Relaxed surfaces of Mo18Tc4Ta3S47 (P3)

Miller indices refer to the conventional cell with roughly a = 11.0 Å, c = 12.3 Å. A slab's termination, or an adsorbate's site, needn't be the most stable one. Unless it was free, the lattice is the bulk crystal's, which may come from another functional.

A (0001) slab (18 Mo, 47 S, 3 Ta and 4 Tc atoms, net moment 3 μB), relaxed in r2SCAN+rVV10 with the first 24 atoms held:
72
Lattice="11.0083 0 0 -5.5042 9.5335 0 0 0 24.1599" pbc="T T F"
S 1.81 0.028 10.593
S 7.301 0.018 10.585
S 4.595 1.581 10.563
S 10.079 1.553 10.593
S 1.869 3.201 10.585
S 7.342 3.189 10.563
S -0.953 4.795 10.573
S 4.576 4.764 10.563
S 1.828 6.311 10.573
S 7.342 6.314 10.585
S -0.875 7.961 10.573
S 4.624 7.952 10.593
Tc 0 0 13.106
S 5.498 0 13.595
S 2.703 1.574 13.598
S 8.294 1.553 13.598
S 0.013 3.125 13.596
S 5.504 3.178 13.588
S -2.749 4.761 13.595
S 2.756 4.772 13.595
S 0 6.356 13.588
S 5.516 6.406 13.598
S -2.804 7.959 13.596
S 2.791 7.982 13.596
S 1.836 0.032 7.448
S 10.063 1.574 7.448
S 4.614 7.927 7.448
S 7.304 0.021 7.456
S 4.593 1.581 7.481
S 1.871 3.198 7.456
S 7.343 3.187 7.481
S -0.955 4.794 7.463
S 4.577 4.766 7.481
S 1.83 6.309 7.463
S 7.338 6.315 7.456
S -0.875 7.964 7.463
Mo 0 0 8.999
Tc 5.506 0.021 9.018
Mo 2.762 1.609 9.025
Mo 8.234 1.588 9.025
Ta 0.007 3.182 9.02
Mo 5.504 3.178 9.021
Tc 2.769 4.755 9.018
Tc 8.237 4.758 9.018
Mo 5.517 6.337 9.025
Mo 0 6.356 9.018
Ta -2.752 7.937 9.02
Ta 2.745 7.949 9.02
Mo 7.337 0 15.15
Mo 4.576 1.588 15.14
Mo 1.836 3.18 15.15
Mo 7.345 3.169 15.14
Mo -0.912 4.756 15.139
Mo 4.591 4.777 15.14
Mo -3.669 6.353 15.15
Mo 1.842 6.365 15.139
Mo -0.929 7.946 15.139
Mo 1.813 0 15.168
Mo -0.907 1.57 15.168
Mo 4.598 7.963 15.168
S 0 0 16.71
S 5.489 -0.001 16.692
S 2.75 1.597 16.71
S 8.25 1.584 16.71
S 0.008 3.18 16.709
S 5.504 3.178 16.687
S -2.744 4.754 16.692
S 2.759 4.78 16.692
S 0 6.356 16.686
S 5.512 6.353 16.71
S -2.754 7.937 16.709
S 2.746 7.95 16.709

A (0001) slab (18 Mo, 47 S, 3 Ta and 4 Tc atoms, net moment 3 μB), relaxed in r2SCAN+rVV10 with the first 24 atoms held:
72
Lattice="11.0083 0 0 -5.5042 9.5335 0 0 0 24.7246" pbc="T T F"
S 5.489 0 11.035
S 5.504 3.178 11.033
S -2.744 4.754 11.035
S 2.759 4.78 11.035
S 0 6.356 11.031
S 0 0 11.051
S 2.751 1.597 11.054
S 8.25 1.584 11.054
S 0.008 3.18 11.054
S 5.512 6.353 11.054
S -2.754 7.936 11.054
S 2.746 7.95 11.054
S 1.836 0.031 14.132
S 7.303 0.021 14.139
S 10.063 1.574 14.132
S 1.871 3.198 14.139
S -0.954 4.793 14.145
S 1.83 6.31 14.145
S 7.339 6.315 14.139
S 4.613 7.928 14.132
S -0.876 7.963 14.145
S 4.593 1.581 14.161
S 7.343 3.187 14.161
S 4.577 4.765 14.161
Tc 0 0 7.584
S 5.502 0 7.932
S 8.305 1.549 7.931
S 2.693 1.566 7.931
S 0.01 3.115 7.931
S 5.504 3.178 7.924
S -2.751 4.765 7.932
S 2.753 4.769 7.932
S 0 6.356 7.924
S 5.514 6.418 7.931
S -2.812 7.967 7.931
S 2.801 7.985 7.931
Mo 1.826 0 9.528
Mo 7.341 0 9.489
Mo -0.913 1.581 9.528
Mo 4.576 1.589 9.477
Mo 1.834 3.176 9.489
Mo 7.344 3.169 9.477
Mo -0.912 4.757 9.477
Mo 4.592 4.776 9.477
Mo -3.671 6.357 9.489
Mo 1.841 6.365 9.477
Mo -0.929 7.945 9.477
Mo 4.591 7.952 9.528
Mo 0 0 15.698
Tc 5.508 0.021 15.703
Mo 2.765 1.606 15.703
Mo 8.235 1.591 15.703
Ta 0.003 3.18 15.703
Mo 5.504 3.178 15.702
Tc 2.768 4.753 15.703
Tc 8.236 4.76 15.703
Mo 5.513 6.336 15.703
Mo 0 6.356 15.7
Ta -2.752 7.94 15.703
Ta 2.748 7.946 15.703
S 4.595 1.579 17.243
S 7.343 3.19 17.243
S 4.574 4.764 17.243
S 1.827 0.031 17.271
S 7.304 0.02 17.266
S 10.068 1.566 17.271
S 1.869 3.198 17.266
S -0.956 4.796 17.256
S 1.829 6.308 17.256
S 7.339 6.316 17.266
S 4.618 7.936 17.271
S -0.873 7.963 17.256
